Relaxed surfaces of Al2SiZnGaN5 (P21)

Miller indices refer to the conventional cell with roughly a = 6.3 Å, b = 5.0 Å, c = 13.4 Å, beta = 96.7°. A slab's termination, or an adsorbate's site, needn't be the most stable one. Unless it was free, the lattice is the bulk crystal's, which may come from another functional.

A (001) slab (8 Al, 4 Ga, 20 N, 4 Si and 4 Zn atoms), relaxed in r2SCAN with the first 16 atoms held:
40
Lattice="5.0476 0 0 0 6.2576 0 0 0 25.5084" pbc="T T F"
Al 2.535 0.006 10.505
Al 2.535 3.123 10.504
N 0.642 3.299 10.534
N 0.641 6.088 10.53
N 3.165 0.17 12.281
N 3.166 2.958 12.277
Al 0.011 3.134 12.307
Al 0.011 6.251 12.305
N 0.774 1.564 13.008
Si 2.524 1.566 13.115
Zn 2.526 4.69 13.159
N 0.472 4.693 13.297
N 3.006 1.568 14.804
Zn 5.044 1.562 14.9
N 3.287 4.684 15.022
Si 5.03 4.691 14.979
N 3.092 0.131 7.022
N 3.092 2.997 7.022
Ga 4.877 0.025 7.256
Ga 4.877 3.103 7.255
N 0.781 1.564 7.714
Si 2.538 1.564 7.763
Zn 2.499 4.693 7.776
N 0.504 4.692 8.032
N 2.969 1.564 9.524
Zn 5.027 1.565 9.695
Si 5.026 4.693 9.738
N 3.298 4.693 9.826
Ga 2.481 3.138 15.787
N 0.551 3.273 15.822
N 0.552 6.108 15.82
Ga 2.484 6.242 15.779
N 3.169 0 17.69
N 3.169 3.123 17.694
Al 0.022 3.152 17.707
Al 0.022 6.23 17.705
N 0.644 1.562 18.349
Al 2.398 1.561 18.258
Al 2.388 4.691 18.27
N 0.64 4.691 18.491

A (10-2) slab (24 Al, 12 Ga, 60 N, 12 Si and 12 Zn atoms), relaxed in r2SCAN:
120
Lattice="5.0476 0 0 0 17.2704 0 0 0 28.6455" pbc="T T F"
Zn 4.941 4.185 7.15
N 3.05 4.4 7.086
N 3.103 7.29 7.551
Ga 4.925 7.323 7.682
N 0.679 2.537 7.762
Al 2.426 2.885 7.813
N 3.157 10.416 7.936
Si 2.546 5.724 8.033
N 0.781 5.748 8.077
Al 4.898 10.419 8.237
Al 2.534 8.788 8.515
N 3.029 13.657 8.54
N 0.635 8.797 8.581
Zn 4.923 13.549 8.685
Ga 2.545 11.892 8.98
N 3.186 16.473 9.106
N 0.599 11.778 9.211
Al 4.964 16.545 9.236
N 3.309 2.2 9.282
Si 0.013 2.288 9.309
Si 2.569 14.927 9.569
N 3.081 5.489 9.742
N 0.795 15.011 9.686
N 0.655 0.78 9.935
Ga 5.03 5.379 9.862
Al 2.544 0.664 10.033
N 3.139 8.451 10.347
N 0.481 3.599 10.428
Al 5.027 8.481 10.4
Zn 2.529 3.695 10.513
N 3.3 11.508 10.799
Si 5.031 11.533 10.868
N 0.618 6.828 11.046
Al 2.52 6.795 10.967
N 3.172 14.721 11.245
N 0.578 9.966 11.382
Al 0.011 14.569 11.388
Ga 2.533 9.905 11.478
Zn 5.043 0.38 11.87
N 2.997 0.48 11.9
N 0.491 12.823 11.927
Zn 2.549 12.936 11.978
Ga 5.037 3.399 12.29
N 3.092 3.327 12.416
Al 2.547 15.989 12.473
N 0.65 15.861 12.601
N 3.141 6.442 12.72
Al 5.036 6.485 12.8
N 0.768 1.807 13.018
Si 2.511 1.77 12.974
Zn 0.003 9.607 13.308
N 0.614 4.834 13.436
Al 2.51 4.802 13.444
N 3.013 9.676 13.358
Al 0.021 12.606 13.76
Ga 2.517 7.881 13.907
N 3.175 12.515 13.9
N 0.57 7.795 14.03
N 3.307 15.545 14.141
Si 0.009 15.623 14.215
Si 2.532 10.981 14.431
N 0.783 11.059 14.504
N 3.094 1.538 14.616
Ga 5.041 1.452 14.738
N 0.652 14.088 14.745
Al 2.545 13.998 14.886
N 3.138 4.499 15.21
Al 5.034 4.532 15.201
N 0.49 16.928 15.287
Zn 2.527 16.997 15.337
N 3.292 7.527 15.627
Si 5.035 7.563 15.672
Al 2.513 2.848 15.845
N 0.617 2.891 15.925
N 3.174 10.743 16.045
N 0.568 6.007 16.23
Al 0.023 10.615 16.172
Ga 2.513 5.934 16.355
N 0.473 8.854 16.745
Zn 0.025 13.668 16.667
N 3.015 13.781 16.719
Zn 2.52 8.954 16.776
Ga 0.009 16.699 17.168
Al 2.535 12.035 17.258
N 3.102 16.638 17.263
N 0.648 11.883 17.401
N 3.142 2.506 17.6
Al 5.044 2.539 17.679
N 0.776 15.095 17.846
Si 2.507 15.071 17.778
Zn 0.005 5.638 18.133
Al 2.503 0.852 18.246
N 3.005 5.735 18.218
N 0.615 0.882 18.298
Al 0.02 8.669 18.613
N 3.179 8.554 18.71
Ga 2.506 3.954 18.783
N 0.557 3.845 18.903
N 3.319 11.593 18.96
Si 0.045 11.677 19.076
Si 2.537 7.046 19.337
N 0.785 7.133 19.364
Al 2.44 10.059 19.41
N 3.123 14.826 19.435
N 0.662 10.131 19.539
Ga 0.021 14.712 19.665
Zn 2.399 13.055 19.96
Al 0.01 0.545 20.131
N 3.159 0.537 20.065
N 0.505 12.947 20.106
Al 2.374 16.184 20.408
Si 0.022 3.61 20.612
N 3.305 3.585 20.569
N 0.634 16.187 20.71
Al 4.949 6.448 20.832
N 3.203 6.797 20.883
Ga 2.401 2.01 20.964
N 0.579 2.043 21.094
Zn 2.417 5.149 21.496
N 0.526 4.934 21.559

A (10-3) slab (24 Al, 12 Ga, 60 N, 12 Si and 12 Zn atoms), relaxed in r2SCAN:
120
Lattice="5.0476 0 0 0 21.7829 0 0 0 25.2188" pbc="T T F"
N 3.045 8.626 7.007
Zn 4.932 8.374 7.098
N 0.615 6.602 7.28
Ga 2.408 6.935 7.381
Zn 4.944 16.528 7.428
N 3.052 16.753 7.417
N 0.679 14.78 7.633
N 3.193 3.041 7.719
Al 2.425 15.109 7.765
Al 4.953 2.997 7.94
N 0.663 1.38 8.083
Al 2.433 1.496 8.159
N 3.192 11.224 8.196
Si 2.568 9.627 8.312
Al 4.971 11.247 8.337
N 0.797 9.655 8.436
N 3.106 19.461 8.535
Si 2.545 17.822 8.641
N 3.313 5.961 8.731
N 0.782 17.835 8.685
Ga 4.936 19.467 8.677
Si 0.012 5.986 8.757
N 0.592 4.349 8.991
Ga 2.531 4.25 9.032
N 3.308 14.106 9.037
Si 0.013 14.183 9.082
N 0.655 12.571 9.348
Al 2.544 12.438 9.423
Al 0.001 0.639 9.627
N 3.158 0.591 9.596
N 3.17 9.01 9.888
Al 2.517 20.626 9.864
N 0.628 20.671 9.911
Al 0.017 8.82 9.991
N 0.478 6.992 10.156
Zn 2.544 7.098 10.263
Ga 5.032 17.076 10.345
N 3.079 17.214 10.257
N 0.48 15.21 10.469
Zn 2.527 15.285 10.566
Zn 0.007 3.577 10.82
N 3.011 3.638 10.875
N 0.568 1.639 11.15
Ga 2.515 1.769 11.066
Zn 5.044 11.726 11.138
N 2.996 11.824 11.194
Al 2.546 9.976 11.373
N 0.647 9.818 11.473
N 3.136 19.956 11.543
Al 5.026 19.99 11.575
N 0.612 18.218 11.83
Al 2.513 18.198 11.755
Al 0.019 6.393 11.894
N 3.17 6.28 12.024
Si 2.53 4.665 12.215
Ga 5.037 14.59 12.237
N 0.779 4.722 12.31
N 3.091 14.49 12.33
Si 2.51 12.845 12.526
N 3.291 1.03 12.65
N 0.768 12.872 12.569
Si 5.034 1.058 12.693
N 3.303 9.18 12.909
N 0.567 21.195 12.888
Si 0.007 9.237 13.004
Ga 2.513 21.096 12.982
N 0.646 7.622 13.195
Al 2.543 7.509 13.325
N 3.135 17.467 13.389
Al 5.036 17.487 13.463
Al 2.502 15.695 13.644
N 3.171 4.084 13.746
N 0.612 15.729 13.676
Al 0.022 3.926 13.845
N 0.472 2.078 14.025
Zn 2.52 2.177 14.081
N 3.092 12.263 14.069
Ga 5.038 12.133 14.152
N 0.488 10.264 14.344
Zn 2.531 10.325 14.398
Zn 0.003 20.4 14.653
N 3.003 20.475 14.75
Ga 2.508 18.609 14.873
Zn 0.02 6.804 14.955
N 0.555 18.471 14.961
N 3.002 6.91 15.063
Al 2.541 5.082 15.228
N 0.646 4.892 15.331
N 3.152 15.014 15.308
Al 5.041 15.059 15.355
N 0.634 13.312 15.623
Al 2.525 13.263 15.592
Al 0.02 1.464 15.796
N 3.179 1.331 15.87
Si 2.537 21.502 16.137
N 3.116 9.554 16.228
Ga 0.007 9.652 16.187
N 0.784 21.579 16.182
N 0.789 7.941 16.487
Si 2.536 7.916 16.462
Ga 2.412 16.218 16.541
N 3.305 17.85 16.534
Si 0.022 17.863 16.578
N 0.583 16.224 16.683
N 3.321 4.247 16.783
Al 2.447 2.656 16.882
Si 0.044 4.275 16.906
N 0.668 2.678 17.023
Al 4.957 12.407 17.059
N 3.187 12.522 17.135
Al 2.43 10.905 17.279
N 0.669 10.861 17.5
Al 4.949 20.576 17.454
N 3.203 20.905 17.585
Ga 4.932 6.967 17.838
N 0.528 18.932 17.801
Zn 2.42 19.157 17.79
N 3.139 7.3 17.939
Zn 2.408 5.528 18.121
N 0.521 5.276 18.212

A (102) slab (24 Al, 12 Ga, 60 N, 12 Si and 12 Zn atoms), relaxed in r2SCAN with the first 44 atoms held:
120
Lattice="5.0476 0 0 0 19.4034 0 0 0 26.8993" pbc="T T F"
N 2.996 2.437 11.214
Zn 0.002 2.344 11.317
N 0.611 8.829 11.276
Al 2.507 8.836 11.315
N 3.134 10.575 11.744
Al 5.031 10.568 11.706
Zn 2.526 17.06 11.704
N 0.472 16.967 11.806
Zn 2.521 5.812 12.206
Al 0.011 18.78 12.159
N 0.483 5.741 12.272
N 3.165 18.924 12.262
Ga 5.034 7.583 12.626
Ga 2.511 14.086 12.58
N 3.088 7.696 12.708
N 0.565 14.192 12.669
Al 2.535 2.886 13.006
Si 5.03 15.807 13.025
N 0.642 2.993 13.148
N 3.287 15.773 13.051
Al 2.51 11.078 13.445
N 0.614 11.154 13.402
Si 0 4.58 13.498
N 3.297 4.508 13.578
N 0.774 0.032 13.749
Si 2.524 19.363 13.829
N 3.138 12.789 13.925
Al 5.034 12.866 13.882
N 3.166 1.547 14.179
Al 0.011 1.654 14.321
Si 2.506 8.136 14.302
N 0.763 8.171 14.276
N 0.564 16.247 14.619
N 3.088 9.752 14.658
Ga 5.035 9.857 14.747
Ga 2.51 16.361 14.701
N 0.641 5.019 15.065
Zn 5.044 18.132 15.121
N 3.006 18.202 15.055
Al 2.535 5.164 15.168
N 2.996 6.977 15.521
Zn 0.002 6.884 15.623
N 0.611 13.369 15.583
Al 2.507 13.376 15.621
N 0.643 4.336 6.96
Al 2.395 4.465 7.237
N 3.166 6.073 7.437
N 0.532 12.447 7.534
Al 4.928 5.84 7.577
Zn 2.425 12.656 7.561
N 0.502 1.196 7.961
N 3.204 14.371 7.964
Zn 2.397 1.346 8.088
Al 4.952 14.043 8.058
Ga 0.01 2.992 8.189
N 3.106 3.168 8.381
N 0.59 9.634 8.355
Ga 2.418 9.594 8.506
Si 0.027 11.252 8.636
N 3.31 11.219 8.671
N 0.659 17.879 8.871
Al 2.439 17.824 8.987
Si 0.038 0.067 9.142
N 0.62 6.626 9.108
Al 2.516 6.561 9.095
N 3.31 19.401 9.257
N 0.785 14.917 9.425
Al 5.045 8.335 9.547
Si 2.537 14.829 9.461
N 3.154 8.253 9.629
N 0.759 3.624 9.946
N 3.181 16.412 9.864
Si 2.498 3.607 10.004
Al 0.022 16.541 9.972
N 3.085 5.226 10.348
N 0.556 11.695 10.306
Ga 2.508 11.838 10.394
Ga 5.038 5.293 10.453
N 3.002 13.674 10.744
N 0.633 0.482 10.778
Zn 0.003 13.58 10.829
Al 2.52 0.643 10.892
Zn 2.538 2.189 16.007
N 3.129 15.102 16.04
Al 5.013 15.094 15.964
N 0.472 2.079 16.106
Al 0.01 3.882 16.444
Zn 2.526 10.363 16.493
N 3.162 4.058 16.559
N 0.479 10.269 16.58
Ga 5.027 12.102 16.928
Ga 2.531 18.614 16.94
N 3.077 12.242 17.015
N 0.594 18.735 16.992
Si 0.005 0.94 17.39
N 3.308 0.898 17.41
Al 2.547 7.413 17.351
N 0.659 7.537 17.459
N 0.638 15.69 17.697
Al 2.533 15.632 17.791
N 3.309 9.033 17.899
Si 0.012 9.118 17.865
Al 4.915 17.351 17.921
N 0.793 4.55 18.077
N 3.165 17.299 18.127
Si 2.565 4.51 18.189
Al 4.97 6.124 18.34
N 3.191 6.088 18.462
N 0.783 12.72 18.646
Si 2.547 12.688 18.683
Ga 2.405 1.734 18.85
Ga 4.927 14.336 18.797
N 0.61 1.392 18.924
N 3.108 14.301 18.962
Zn 4.93 3.14 19.277
Al 2.427 9.901 19.268
N 3.042 3.381 19.387
N 0.678 9.574 19.362
Zn 4.944 11.288 19.763
N 3.051 11.497 19.791

A (10-1) slab (16 Al, 8 Ga, 40 N, 8 Si and 8 Zn atoms), relaxed in r2SCAN with the first 28 atoms held:
80
Lattice="5.0476 0 0 0 14.1545 0 0 0 25.7365" pbc="T T F"
N 3.134 6.183 11.118
Al 5.031 6.215 11.096
N 0.472 10.813 11.074
Zn 2.526 10.945 11.117
N 3.088 3.187 11.558
N 0.564 7.952 11.567
Ga 5.035 3.149 11.69
Ga 2.51 7.923 11.704
N 3.297 14.109 12.234
Si 0 0.057 12.267
Al 2.51 4.836 12.272
N 0.614 4.907 12.325
N 0.483 1.651 12.826
Zn 2.521 1.739 12.863
Al 0.011 11.232 12.873
N 3.165 11.197 13.048
N 0.641 12.961 13.308
Zn 5.044 8.264 13.492
N 3.006 8.353 13.529
Al 2.535 12.926 13.482
N 3.138 5.097 14.03
Al 5.034 5.167 14.083
Si 2.524 9.946 14.088
N 0.774 10.048 14.122
Ga 5.034 2.08 14.651
Ga 2.511 6.855 14.665
N 3.088 2.051 14.788
N 0.565 6.816 14.797
N 3.186 13.293 7.165
Al 4.971 13.466 7.253
N 0.656 0.92 7.401
N 3.018 10.436 7.608
Al 2.383 0.67 7.724
Zn 4.914 10.398 7.776
Si 2.55 11.983 8.128
N 3.147 7.197 8.162
N 0.775 12.107 8.197
Al 4.89 7.31 8.421
Ga 2.533 8.945 8.652
N 3.096 4.125 8.878
N 0.584 8.909 8.893
Ga 4.925 4.201 8.953
Zn 0.001 1.168 9.273
N 0.629 5.894 9.294
Al 2.532 5.877 9.271
N 3.002 1.275 9.389
N 3.153 12.362 9.78
N 0.775 2.906 9.941
Si 2.524 2.866 9.912
Al 0 12.272 9.953
N 3.279 9.19 10.494
Si 5.012 9.239 10.535
Al 2.534 13.957 10.532
N 0.639 13.895 10.677
N 0.604 3.823 15.236
Al 2.491 3.778 15.209
Zn 0.004 13.234 15.211
N 2.997 13.334 15.274
N 3.183 10.274 15.671
Si 2.497 0.756 15.829
N 0.757 0.812 15.874
Al 0.015 10.148 15.877
Al 2.544 11.858 16.434
N 3.311 7.129 16.452
Si 0.029 7.19 16.474
N 0.667 11.775 16.597
Zn 2.416 8.856 16.83
N 0.519 8.741 16.915
N 3.154 4.107 17.022
Al 0.004 4.151 17.072
Ga 2.397 5.796 17.374
N 3.105 1.097 17.472
N 0.578 5.877 17.467
Ga 0.004 1.128 17.707
Al 2.371 2.711 17.914
Si 4.914 12.457 17.942
N 3.319 12.087 18.08
N 0.631 2.841 18.199
Zn 2.403 13.689 18.609
N 0.508 13.755 18.756

A (100) slab (16 Al, 8 Ga, 40 N, 8 Si and 8 Zn atoms), relaxed in r2SCAN with the first 31 atoms held:
80
Lattice="5.0476 0 0 0 13.4443 0 0 0 25.9581" pbc="T T F"
Si 2.506 3.732 10.696
N 0.763 3.775 10.698
Zn 0.002 1.924 10.908
N 2.996 2.061 10.889
Si 2.524 11.928 11.309
N 0.774 12.035 11.295
Zn 5.044 10.155 11.513
N 3.006 10.251 11.507
Al 2.51 6.54 11.922
N 0.614 6.626 11.938
N 3.088 4.744 12.004
Ga 5.035 4.768 12.14
Al 2.535 1.258 12.552
N 3.166 12.923 12.595
N 0.642 1.249 12.731
Al 0.011 12.914 12.773
Ga 2.511 9.404 13.185
N 0.565 9.427 13.321
N 3.138 7.546 13.387
Al 5.034 7.632 13.403
N 0.483 3.921 13.818
Zn 2.521 4.017 13.813
N 3.297 2.137 14.031
Si 0 2.243 14.016
N 0.472 12.111 14.436
Zn 2.526 12.248 14.417
N 3.287 10.397 14.628
Si 5.03 10.44 14.629
N 0.611 6.929 15.031
Al 2.507 6.91 15.065
Ga 5.034 5.108 15.269
N 0.596 8.711 7.08
N 3.164 6.805 7.201
Ga 2.423 8.501 7.174
Al 4.916 7.082 7.392
N 0.518 3.215 7.591
Zn 2.424 3.151 7.725
N 3.319 1.447 7.872
Si 4.918 1.762 8.078
N 3.304 9.701 8.34
N 0.524 11.381 8.276
Si 0.022 9.779 8.355
Zn 2.424 11.464 8.372
Al 2.517 6.147 8.824
N 0.624 6.202 8.813
Ga 5.038 4.394 9.008
N 3.098 4.406 9.186
N 0.67 0.815 9.253
Al 2.549 0.867 9.435
Al 0.016 12.515 9.605
N 3.182 12.593 9.833
N 0.552 9.017 9.905
Ga 2.504 9.065 10.056
N 3.131 7.24 10.288
Al 5.03 7.271 10.28
N 3.08 5.134 15.426
N 0.639 1.589 15.505
Al 2.535 1.61 15.659
Al 0.005 13.286 15.853
N 3.155 13.328 16.044
N 0.579 9.763 16.133
Ga 2.519 9.836 16.334
N 3.144 7.981 16.519
Al 5.038 8.028 16.497
Si 2.515 4.443 16.953
N 0.766 4.507 16.952
N 3.003 2.784 17.114
Zn 0.003 2.674 17.218
N 0.779 12.727 17.53
Zn 4.93 10.955 17.566
Si 2.554 12.599 17.574
N 3.026 10.972 17.739
Al 2.39 7.115 17.946
N 0.632 7.372 18.131
N 3.107 5.462 18.246
Ga 4.944 5.676 18.156
Al 2.384 1.824 18.602
N 3.19 0.208 18.806
Al 4.975 0.395 18.754
N 0.66 1.992 18.977

A (101) slab (16 Al, 8 Ga, 40 N, 8 Si and 8 Zn atoms), relaxed in r2SCAN:
80
Lattice="5.0476 0 0 0 15.4746 0 0 0 25.6719" pbc="T T F"
N 0.536 9.892 7.048
N 0.603 6.952 7.053
Zn 2.432 10.073 7.143
Ga 2.433 6.806 7.232
Si 0.026 8.443 7.772
N 3.308 8.384 7.79
N 3.17 5.27 7.957
Al 4.926 5.594 8.02
Al 4.955 11.273 8.004
N 3.207 11.614 8.01
N 0.559 8.388 9.502
Ga 2.519 8.501 9.626
Si 2.542 11.641 9.577
N 0.788 11.734 9.559
Al 2.521 5.335 9.708
N 0.629 5.369 9.676
N 0.51 2.145 9.776
Zn 2.412 2.247 9.929
N 0.665 14.744 9.884
Al 2.445 14.651 10.002
N 3.182 13.044 10.418
Zn 0.009 10.055 10.541
N 3.006 10.17 10.483
Al 0.022 13.138 10.534
Si 0.043 0.72 10.579
Ga 5.047 3.761 10.581
N 3.139 6.93 10.593
Al 5.04 6.941 10.577
N 3.318 0.628 10.678
N 3.111 3.903 10.763
N 0.645 0.679 12.273
Al 2.539 0.802 12.442
N 0.772 3.946 12.369
Si 2.51 3.896 12.416
Al 2.517 6.946 12.37
N 0.623 7.028 12.359
Ga 2.521 10.061 12.365
N 0.477 13.028 12.407
Zn 2.532 13.134 12.412
N 0.573 10.125 12.479
N 3.097 5.35 13.193
Al 0.015 14.672 13.23
Zn 0.008 2.341 13.26
N 3.001 2.447 13.265
Ga 5.045 5.414 13.307
N 3.147 8.447 13.313
Al 5.041 8.529 13.302
N 3.295 11.529 13.303
Si 5.034 11.578 13.256
N 3.169 14.796 13.399
N 0.587 11.572 14.909
N 0.794 14.846 14.993
Al 2.546 2.337 15.137
Zn 2.533 5.42 15.131
N 0.615 8.544 15.079
Al 2.517 8.534 15.095
Ga 2.523 11.713 15.091
Si 2.567 14.754 15.093
N 0.482 5.305 15.189
N 0.658 2.431 15.254
Al 4.969 0.824 15.67
Zn 4.936 13.228 15.743
N 3.189 0.731 15.788
N 3.034 13.329 15.896
Ga 5.043 6.974 16.046
N 3.153 10.106 15.996
Al 5.045 10.139 15.964
N 3.312 3.741 16.113
Si 0.018 3.834 16.095
N 3.083 7.087 16.17
N 0.684 3.861 17.662
Al 2.431 4.201 17.668
Al 2.402 9.88 17.652
N 0.647 10.204 17.714
Si 2.549 7.032 17.9
N 0.784 7.091 17.882
Ga 4.957 8.669 18.439
Zn 4.956 5.401 18.529
N 3.06 5.583 18.624
N 3.127 8.522 18.619

A (10-4) slab (32 Al, 16 Ga, 80 N, 16 Si and 16 Zn atoms), relaxed in r2SCAN with the first 80 atoms held:
160
Lattice="5.0476 0 0 0 27.0007 0 0 0 27.8676" pbc="T T F"
N 0.483 13.728 11.453
Zn 2.521 13.77 11.539
N 3.088 15.719 11.503
N 3.138 20.978 11.528
N 0.564 24.749 11.541
N 3.287 26.387 11.542
Al 0.011 4.806 11.584
Al 2.535 8.416 11.602
Zn 0.002 10.189 11.573
Ga 5.035 15.603 11.578
N 0.611 19.223 11.601
Al 2.507 19.185 11.597
Al 5.034 20.996 11.614
Ga 2.51 24.637 11.626
Si 5.03 26.402 11.583
Si 2.524 3.039 11.657
N 0.774 3.094 11.75
N 3.165 4.665 11.692
N 0.642 8.248 11.663
N 2.996 10.26 11.692
N 0.472 0.231 13.046
N 0.641 5.826 13.046
N 3.297 7.397 12.988
Al 0.011 2.076 13.136
N 3.166 2.243 13.075
Si 0 7.453 13.08
Ga 5.034 12.855 13.112
Al 2.51 16.496 13.124
N 3.134 18.269 13.136
Al 5.031 18.307 13.141
Zn 2.526 0.302 13.164
Al 2.535 5.685 13.154
N 0.763 11.105 13.196
Si 2.506 11.09 13.155
N 3.088 12.743 13.197
N 0.614 16.514 13.21
N 0.565 21.773 13.234
Ga 2.511 21.889 13.159
Zn 5.044 23.722 13.199
N 3.006 23.764 13.285
N 0.483 8.289 14.547
Zn 2.521 8.331 14.634
N 3.088 10.281 14.598
N 3.138 15.539 14.622
N 0.564 19.31 14.636
N 3.287 20.948 14.637
Al 2.535 2.977 14.697
Zn 0.002 4.751 14.668
Ga 5.035 10.165 14.673
Al 2.507 13.746 14.692
N 0.611 13.784 14.696
Al 5.034 15.558 14.708
Ga 2.51 19.198 14.72
Si 5.03 20.963 14.677
Al 0.011 26.368 14.678
N 0.642 2.809 14.758
N 2.996 4.821 14.787
Si 2.524 24.601 14.752
N 0.774 24.656 14.844
N 3.165 26.227 14.787
N 0.641 0.387 16.14
N 3.297 1.959 16.083
N 0.472 21.793 16.14
Al 2.535 0.247 16.249
Si 0 2.014 16.175
Si 2.506 5.651 16.25
Ga 5.034 7.416 16.207
Al 2.51 11.057 16.219
N 3.134 12.83 16.231
Al 5.031 12.869 16.235
Al 0.011 23.638 16.23
N 3.166 23.805 16.169
N 0.763 5.667 16.29
N 3.088 7.305 16.291
N 0.614 11.075 16.305
N 0.565 16.334 16.329
Ga 2.511 16.45 16.254
Zn 5.044 18.283 16.293
Zn 2.526 21.864 16.259
N 3.006 18.326 16.38
N 0.611 5.66 7.045
Zn 4.93 7.427 7.133
N 3.046 7.696 7.08
Ga 2.397 5.971 7.177
N 3.318 4.774 8.339
Si 0.028 4.778 8.396
N 0.582 3.166 8.47
Si 2.562 8.506 8.507
N 0.794 8.526 8.631
N 3.192 10.104 8.625
N 0.683 13.699 8.578
Zn 4.944 15.452 8.61
N 3.053 15.678 8.629
Ga 2.37 3.219 8.709
Al 2.43 14 8.748
Al 4.972 10.112 8.754
N 0.456 5.652 9.94
N 3.312 12.829 9.87
Si 0.016 12.907 9.93
Zn 5.035 2.076 9.972
Al 0.009 7.471 10.046
N 3.159 7.676 9.982
Al 2.548 11.121 10.02
N 0.659 11.274 9.953
N 0.782 16.575 10.037
Si 2.547 16.562 9.994
Zn 2.525 5.753 10.073
N 3.097 18.203 10.117
N 3.158 23.687 10.095
N 0.557 0.207 10.184
N 3.032 2.201 10.179
Ga 4.927 18.193 10.218
N 0.632 21.966 10.182
Ga 2.348 0.437 10.323
Al 2.4 22.088 10.256
Al 4.921 23.587 10.286
Al 4.906 10.018 17.577
N 3.147 10.079 17.626
Ga 2.405 13.858 17.615
N 0.483 2.823 17.658
Zn 2.527 2.894 17.728
Ga 5.021 4.685 17.737
N 3.08 4.848 17.7
N 0.574 13.848 17.716
N 0.641 8.386 17.846
Si 0.023 15.49 17.838
N 3.306 15.477 17.795
Al 0.025 20.928 17.811
N 0.64 24.37 17.848
Al 2.535 24.576 17.783
Zn 0.014 26.321 17.76
Al 2.544 8.36 17.86
Si 2.541 19.144 17.902
N 3.184 20.777 17.877
N 2.996 26.404 17.882
N 0.789 19.221 17.961
Al 4.91 7.302 19.123
Al 4.954 18.051 19.084
Al 2.449 21.937 19.076
N 0.53 16.373 19.203
Zn 2.421 16.599 19.223
N 0.67 21.94 19.207
N 3.319 23.524 19.199
N 3.163 7.434 19.313
N 3.207 18.354 19.254
Si 0.043 23.539 19.321
N 0.785 0.217 19.439
Si 2.532 0.201 19.411
N 3.112 1.85 19.415
Ga 0.001 1.955 19.392
N 0.644 5.669 19.396
Al 2.545 5.712 19.389
Al 2.427 3.049 20.641
Ga 4.929 26.065 20.636
Al 4.948 4.548 20.668
Zn 2.405 24.601 20.71
N 3.187 4.657 20.76
N 0.519 24.335 20.759
N 3.136 26.376 20.784
N 0.668 2.958 20.86
